Relaxed structures: F-43m GaSb(110) on I4/mmm Ba2ZrO4(001)

2 cells of GaSb(110) on 3 of Ba2ZrO4(001), with [1-10] along [010]; the film is strained by +2.7% and −3.2% in the plane and −0.4% along its normal. The learned potential PET-MAD placed the film on the substrate, for up to three pairs of terminations. DFT then relaxed up to 6 Å on each side of the interface, with the rest of the substrate held and the rest of the film rigid, and the same atoms of each slab alone.

The interface (18 Ba, 22 Ga, 36 O, 22 Sb and 9 Zr atoms), relaxed in r2SCAN+rVV10:
107
Lattice="4.1816 0 0 0 12.5449 0 0 0 56" pbc="T T F"
O 4.17 0.004 6.776
O 4.17 4.186 6.776
O 4.17 8.368 6.776
Ba 2.094 2.093 6.894
Ba 2.094 6.275 6.894
Ba 2.094 10.457 6.894
Zr 4.179 0.002 8.84
O 4.175 2.093 8.846
O 2.086 4.179 8.844
Zr 4.179 4.184 8.84
O 4.175 6.275 8.846
O 2.086 8.36 8.844
Zr 4.179 8.366 8.84
O 4.175 10.457 8.846
O 2.086 12.542 8.844
Ba 2.088 2.091 10.849
Ba 2.088 6.273 10.849
Ba 2.088 10.455 10.849
O 4.176 0.008 10.99
O 4.176 4.19 10.99
O 4.176 8.371 10.99
O 2.091 2.091 13.453
O 2.091 6.272 13.453
O 2.091 10.454 13.453
Ba 0 0 13.59
Ba 0 4.182 13.59
Ba 0 8.363 13.59
O 2.091 0 15.572
O 0 2.091 15.572
Zr 2.091 2.091 15.572
O 2.091 4.182 15.572
O 0 6.272 15.572
Zr 2.091 6.272 15.572
O 2.091 8.363 15.572
O 0 10.454 15.572
Zr 2.091 10.454 15.572
Ba 0 0 17.555
Ba 0 4.182 17.555
Ba 0 8.363 17.555
O 2.091 2.091 17.691
O 2.091 6.272 17.691
O 2.091 10.454 17.691
O 0 4.008 20.119
O 0 8.612 20.102
Ba 2.091 2.16 20.349
Ba 2.091 6.205 20.287
Ba 2.091 10.424 20.321
O 0.001 0.022 20.351
O 0 6.269 22.018
O 2.091 4.191 22.23
Zr 0 8.315 22.223
O 2.091 8.353 22.162
Zr 0 4.173 22.325
Zr 0 0.026 22.353
O 0 2.075 22.463
O 0 10.492 22.474
O 2.091 12.535 22.619
O 0 8.223 24.238
Ba 2.091 10.185 24.245
O 0 4.406 24.291
Ba 2.091 6.257 24.321
Ba 2.092 2.184 24.578
O 0.001 0.432 25.056
Ga 0.001 12.397 26.84
Sb 2.091 4.709 27.424
Sb 2.092 10.936 27.427
Ga 0 6.088 28.076
Sb 0.001 1.615 29.257
Ga 2.092 3.172 29.629
Sb 0.001 8.1 29.692
Ga 2.092 9.695 29.701
Ga 0.001 0.277 31.607
Sb 2.092 4.822 31.716
Ga 0.001 6.419 31.766
Sb 2.092 11.229 31.802
Sb 0.001 1.735 33.88
Ga 2.093 3.328 33.88
Sb 0.001 8.007 33.88
Ga 2.093 9.6 33.88
Ga 0.002 0.191 36.033
Sb 2.092 4.871 36.032
Ga 0.002 6.464 36.033
Sb 2.092 11.143 36.032
Sb 0.001 1.735 38.185
Ga 2.093 3.328 38.185
Sb 0.001 8.007 38.185
Ga 2.093 9.6 38.185
Ga 0.002 0.191 40.338
Sb 2.092 4.871 40.338
Ga 0.002 6.464 40.338
Sb 2.092 11.143 40.338
Sb 0.001 1.735 42.49
Ga 2.093 3.328 42.49
Sb 0.001 8.007 42.49
Ga 2.093 9.6 42.49
Ga 0.004 0.177 44.626
Ga 0.004 6.45 44.626
Sb 2.094 4.848 44.661
Sb 2.094 11.12 44.661
Sb 0.002 1.752 46.759
Sb 0.002 8.025 46.759
Ga 2.096 3.361 46.891
Ga 2.096 9.633 46.891
Ga 4.179 6.003 48.412
Ga 4.179 12.275 48.412
Sb 2.088 4.676 49.213
Sb 2.088 10.949 49.213

The strained slab of F-43m GaSb(110) alone (22 Ga and 22 Sb atoms), relaxed in r2SCAN+rVV10:
44
Lattice="4.1816 0 0 0 12.5449 0 0 0 35.84" pbc="T T F"
Sb 2.088 4.656 6.889
Sb 2.088 10.928 6.89
Ga 4.179 5.984 7.686
Ga 4.179 12.257 7.686
Ga 2.09 3.344 9.218
Ga 2.09 9.616 9.218
Sb 4.181 1.739 9.338
Sb 4.18 8.012 9.338
Sb 2.089 4.83 11.439
Sb 2.089 11.103 11.439
Ga 4.18 0.159 11.479
Ga 4.18 6.431 11.479
Sb 4.18 1.714 13.615
Ga 2.09 3.307 13.615
Sb 4.18 7.987 13.615
Ga 2.09 9.58 13.615
Ga 4.181 0.171 15.768
Sb 2.089 4.851 15.768
Ga 4.181 6.444 15.768
Sb 2.089 11.123 15.768
Sb 4.18 1.714 17.92
Ga 2.09 3.307 17.92
Sb 4.18 7.987 17.92
Ga 2.09 9.58 17.92
Ga 4.181 0.171 20.073
Sb 2.089 4.851 20.073
Ga 4.181 6.444 20.073
Sb 2.089 11.123 20.073
Sb 4.18 1.714 22.225
Ga 2.09 3.307 22.225
Sb 4.18 7.987 22.225
Ga 2.09 9.58 22.225
Ga 0.001 0.157 24.361
Sb 2.091 4.827 24.396
Ga 0.001 6.43 24.361
Sb 2.091 11.1 24.396
Sb 4.181 1.732 26.494
Sb 4.181 8.005 26.494
Ga 2.093 3.341 26.626
Ga 2.093 9.613 26.626
Ga 4.177 5.983 28.147
Ga 4.177 12.255 28.147
Sb 2.086 4.656 28.948
Sb 2.086 10.928 28.948
